Relaxed structures from a DFT study of AlMe2Cl adsorbed on 4H-SiC(0001), with one H on each top Si atom

They can include metastable forms and reference structures, such as a clean host or a free molecule. Learned potentials proposed many of the starting structures, and made any amorphous part.

A slab (AlC50ClH30Si48), relaxed in r2SCAN+rVV10 with the first 36 atoms held:
130
Lattice="10.6518 0 0 -5.3259 9.2248 0 0 0 32" pbc="T T F"
H 0 0 5
H 5.326 0 5
H 2.663 1.537 5
H 7.989 1.537 5
H 0 3.075 5
H 5.326 3.075 5
H -2.663 4.612 5
H 2.663 4.612 5
H 0 6.15 5
H 5.326 6.15 5
H -2.663 7.687 5
H 2.663 7.687 5
C 0 0 6.098
C 5.326 0 6.098
C 2.663 1.537 6.098
C 7.989 1.537 6.098
C 0 3.075 6.098
C 5.326 3.075 6.098
C -2.663 4.612 6.098
C 2.663 4.612 6.098
C 0 6.15 6.098
C 5.326 6.15 6.098
C -2.663 7.687 6.098
C 2.663 7.687 6.098
Si 3.551 0 6.729
Si 8.877 0 6.729
Si 0.888 1.537 6.729
Si 6.213 1.537 6.729
Si -1.775 3.075 6.729
Si 3.551 3.075 6.729
Si 0.888 4.612 6.729
Si 6.213 4.612 6.729
Si -1.775 6.15 6.729
Si 3.551 6.15 6.729
Si -4.438 7.687 6.729
Si 0.888 7.687 6.729
C 3.55 0 8.617
C 8.877 0 8.617
C 0.888 1.538 8.617
C 6.214 1.537 8.617
C -1.775 3.075 8.617
C 3.551 3.075 8.617
C 0.888 4.612 8.616
C 6.214 4.612 8.617
C -1.775 6.15 8.617
C 3.551 6.15 8.617
C -4.438 7.687 8.617
C 0.888 7.687 8.617
Si 0.001 0 9.246
Si 5.326 0 9.245
Si 2.663 1.537 9.246
Si 7.989 1.538 9.246
Si 0 3.075 9.246
Si 5.326 3.074 9.246
Si -2.663 4.612 9.246
Si 2.663 4.612 9.245
Si 0 6.15 9.245
Si 5.326 6.15 9.246
Si -2.663 7.687 9.246
Si 2.663 7.687 9.245
C 0.001 0 11.128
C 5.326 0 11.128
C 2.663 1.537 11.13
C 7.989 1.538 11.13
C 0 3.075 11.129
C 5.327 3.074 11.13
C -2.663 4.612 11.131
C 2.663 4.612 11.128
C 0 6.15 11.129
C 5.327 6.15 11.13
C -2.664 7.687 11.13
C 2.663 7.687 11.127
Si 1.775 0 11.766
Si -0.887 1.536 11.763
Si 4.438 1.537 11.765
Si 1.776 3.075 11.764
Si 7.101 3.075 11.764
Si -0.887 4.612 11.762
Si 4.438 4.612 11.764
Si 1.777 6.15 11.762
Si -3.551 6.15 11.766
Si -0.888 7.688 11.763
Si 4.438 7.688 11.764
Si 1.775 9.224 11.762
C 7.101 -0.001 13.653
C -0.886 1.536 13.653
C 4.439 1.538 13.657
C 1.775 3.075 13.657
C 7.102 3.075 13.662
C -0.886 4.613 13.658
C 4.436 4.611 13.652
C -3.551 6.149 13.665
C 1.777 6.15 13.652
C -0.887 7.689 13.652
C 4.438 7.688 13.652
C -3.55 9.224 13.658
Si 5.327 0 14.274
Si 2.663 1.537 14.276
Si 7.991 1.532 14.271
Si 0 3.071 14.271
Si 5.322 3.077 14.275
Si -2.66 4.613 14.255
Si 2.663 4.613 14.274
Si 5.318 6.15 14.278
Si 0.004 6.155 14.268
Si -2.66 7.689 14.28
Si 2.664 7.687 14.273
Si 5.326 9.223 14.276
H 10.648 0 15.765
H 2.663 1.538 15.766
H 7.995 1.526 15.757
H -0.009 3.071 15.763
H 5.321 3.084 15.765
H -2.643 4.606 15.769
H 2.661 4.615 15.764
H 5.303 6.147 15.762
H 0.006 6.158 15.754
H -2.651 7.688 15.769
H 2.662 7.688 15.762
H 0.003 9.223 15.764
H 6.735 2.502 17.744
H 0.051 4.7 17.796
H -0.587 6.332 18.049
H 8.414 2.064 18.09
Al -2.506 4.621 18.136
C 7.613 2.766 18.334
C -0.695 5.286 18.337
Cl 6.599 6.068 18.287
H 7.346 2.599 19.384
H -0.433 5.22 19.401

A slab (AlC50ClH30Si48), relaxed in r2SCAN+rVV10 with the first 36 atoms held:
130
Lattice="10.6518 0 0 -5.3259 9.2248 0 0 0 32" pbc="T T F"
H 0 0 5
H 5.326 0 5
H 2.663 1.537 5
H 7.989 1.537 5
H 0 3.075 5
H 5.326 3.075 5
H -2.663 4.612 5
H 2.663 4.612 5
H 0 6.15 5
H 5.326 6.15 5
H -2.663 7.687 5
H 2.663 7.687 5
C 0 0 6.098
C 5.326 0 6.098
C 2.663 1.537 6.098
C 7.989 1.537 6.098
C 0 3.075 6.098
C 5.326 3.075 6.098
C -2.663 4.612 6.098
C 2.663 4.612 6.098
C 0 6.15 6.098
C 5.326 6.15 6.098
C -2.663 7.687 6.098
C 2.663 7.687 6.098
Si 3.551 0 6.729
Si 8.877 0 6.729
Si 0.888 1.537 6.729
Si 6.213 1.537 6.729
Si -1.775 3.075 6.729
Si 3.551 3.075 6.729
Si 0.888 4.612 6.729
Si 6.213 4.612 6.729
Si -1.775 6.15 6.729
Si 3.551 6.15 6.729
Si -4.438 7.687 6.729
Si 0.888 7.687 6.729
C 3.551 -0.001 8.617
C 8.877 0 8.617
C 0.888 1.537 8.617
C 6.214 1.537 8.617
C -1.775 3.075 8.617
C 3.551 3.075 8.617
C 0.888 4.612 8.617
C 6.214 4.612 8.617
C -1.775 6.149 8.617
C 3.551 6.15 8.617
C -4.438 7.687 8.617
C 0.888 7.687 8.617
Si 0 0 9.246
Si 5.326 -0.001 9.246
Si 2.663 1.537 9.245
Si 7.989 1.538 9.246
Si 0 3.074 9.245
Si 5.326 3.075 9.246
Si -2.663 4.612 9.246
Si 2.663 4.612 9.246
Si 0 6.149 9.245
Si 5.326 6.15 9.246
Si -2.663 7.687 9.246
Si 2.664 7.687 9.245
C 0 0 11.13
C 5.326 -0.001 11.129
C 2.663 1.537 11.129
C 7.989 1.538 11.13
C 0.001 3.074 11.128
C 5.326 3.075 11.13
C -2.663 4.612 11.13
C 2.663 4.612 11.129
C 0 6.15 11.127
C 5.326 6.149 11.13
C -2.663 7.687 11.129
C 2.664 7.688 11.128
Si 7.102 -0.001 11.764
Si -0.887 1.537 11.765
Si 4.438 1.536 11.761
Si 1.775 3.074 11.763
Si 7.102 3.075 11.765
Si -0.886 4.612 11.763
Si 4.439 4.613 11.763
Si -3.55 6.15 11.766
Si 1.775 6.151 11.762
Si -0.888 7.686 11.763
Si 4.439 7.687 11.765
Si -3.551 9.224 11.765
C 1.776 -0.001 13.657
C 7.103 -0.001 13.655
C -0.887 1.538 13.656
C 4.439 1.536 13.656
C 1.775 3.074 13.655
C 7.1 3.075 13.663
C -0.885 4.612 13.652
C 4.438 4.612 13.658
C -3.55 6.15 13.657
C 1.775 6.151 13.652
C -0.888 7.685 13.653
C 4.439 7.687 13.656
Si 0 0 14.275
Si 2.662 1.536 14.272
Si 7.991 1.535 14.275
Si 0 3.076 14.274
Si 5.323 3.074 14.254
Si -2.657 4.616 14.279
Si 2.659 4.614 14.269
Si 0.001 6.149 14.273
Si 5.328 6.152 14.279
Si -2.662 7.686 14.277
Si 2.663 7.686 14.274
Si 0.001 9.22 14.27
H 0 0.002 15.765
H 2.671 1.535 15.763
H 7.993 1.537 15.765
H 0.002 3.076 15.764
H 5.307 3.066 15.768
H -2.645 4.614 15.763
H 2.658 4.62 15.755
H 0.003 6.15 15.763
H 5.321 6.148 15.768
H -2.659 7.689 15.766
H 2.661 7.685 15.764
H -0.001 9.218 15.756
H 6.634 0.992 17.771
H 2.603 3.065 17.786
H 4.965 0.506 18.109
H 3.177 4.715 18.087
Al 5.154 3.068 18.156
Cl 6.653 4.564 18.306
C 5.744 1.23 18.357
C 3.319 3.666 18.351
H 6.011 1.071 19.408
H 3.05 3.56 19.409

A slab (AlC50ClH30Si48), relaxed in r2SCAN+rVV10 with the first 36 atoms held:
130
Lattice="10.6518 0 0 -5.3259 9.2248 0 0 0 32" pbc="T T F"
H 0 0 5
H 5.326 0 5
H 2.663 1.537 5
H 7.989 1.537 5
H 0 3.075 5
H 5.326 3.075 5
H -2.663 4.612 5
H 2.663 4.612 5
H 0 6.15 5
H 5.326 6.15 5
H -2.663 7.687 5
H 2.663 7.687 5
C 0 0 6.098
C 5.326 0 6.098
C 2.663 1.537 6.098
C 7.989 1.537 6.098
C 0 3.075 6.098
C 5.326 3.075 6.098
C -2.663 4.612 6.098
C 2.663 4.612 6.098
C 0 6.15 6.098
C 5.326 6.15 6.098
C -2.663 7.687 6.098
C 2.663 7.687 6.098
Si 3.551 0 6.729
Si 8.877 0 6.729
Si 0.888 1.537 6.729
Si 6.213 1.537 6.729
Si -1.775 3.075 6.729
Si 3.551 3.075 6.729
Si 0.888 4.612 6.729
Si 6.213 4.612 6.729
Si -1.775 6.15 6.729
Si 3.551 6.15 6.729
Si -4.438 7.687 6.729
Si 0.888 7.687 6.729
C 3.55 0 8.617
C 8.877 0 8.617
C 0.887 1.538 8.617
C 6.214 1.538 8.617
C -1.775 3.075 8.617
C 3.551 3.075 8.617
C 0.887 4.612 8.617
C 6.213 4.613 8.617
C 3.55 6.15 8.617
C -1.776 6.15 8.617
C -4.439 7.688 8.617
C 0.887 7.687 8.617
Si 0 0 9.246
Si 5.326 0 9.246
Si 2.663 1.538 9.246
Si 7.989 1.538 9.246
Si 0 3.075 9.246
Si 5.326 3.075 9.245
Si -2.663 4.613 9.246
Si 2.663 4.612 9.246
Si -0.001 6.15 9.246
Si 5.326 6.15 9.246
Si -2.663 7.688 9.246
Si 2.663 7.688 9.245
C -0.001 0.001 11.13
C 5.325 0.001 11.129
C 2.662 1.539 11.13
C 7.989 1.538 11.129
C -0.001 3.076 11.131
C 5.325 3.075 11.128
C -2.663 4.613 11.13
C 2.663 4.612 11.129
C -0.001 6.15 11.13
C 5.325 6.151 11.128
C -2.663 7.688 11.128
C 2.662 7.688 11.128
Si 1.775 0 11.763
Si 7.1 0 11.764
Si -0.888 1.538 11.764
Si 4.438 1.538 11.764
Si 1.775 3.076 11.764
Si 7.1 3.075 11.763
Si -0.889 4.614 11.765
Si 4.439 4.613 11.763
Si -3.551 6.151 11.765
Si 1.775 6.151 11.763
Si -0.888 7.688 11.765
Si 4.437 7.688 11.764
C 1.775 -0.001 13.654
C 7.101 0.001 13.655
C -0.888 1.539 13.662
C 4.437 1.538 13.656
C 1.775 3.076 13.661
C 7.098 3.075 13.651
C -0.889 4.614 13.663
C 4.439 4.613 13.654
C -3.551 6.151 13.655
C 1.776 6.152 13.651
C -0.888 7.688 13.656
C 4.437 7.688 13.655
Si 5.325 0.001 14.275
Si 2.663 1.534 14.271
Si 7.983 1.54 14.272
Si -0.001 3.078 14.257
Si 5.325 3.076 14.274
Si 2.665 4.619 14.271
Si 7.982 4.612 14.278
Si 0.004 6.155 14.278
Si 5.326 6.151 14.274
Si -2.663 7.686 14.276
Si 2.663 7.688 14.274
Si -5.324 9.222 14.271
H 5.325 0.002 15.765
H 2.657 1.526 15.761
H 7.981 1.543 15.761
H 0.004 3.078 15.771
H 5.325 3.076 15.764
H 2.665 4.624 15.758
H 7.971 4.603 15.763
H 0.016 6.158 15.765
H 5.324 6.151 15.764
H -2.664 7.688 15.766
H 2.663 7.688 15.764
H -5.32 9.22 15.76
H 2.56 2.846 17.784
H -0.295 0.683 17.996
H 8.793 1.513 17.971
H 2.242 4.552 18.131
Al 0.04 3.231 18.181
Cl -1.192 4.96 18.276
C -0.857 1.526 18.403
C 1.947 3.53 18.374
H 2.213 3.361 19.425
H 9.678 1.341 19.477
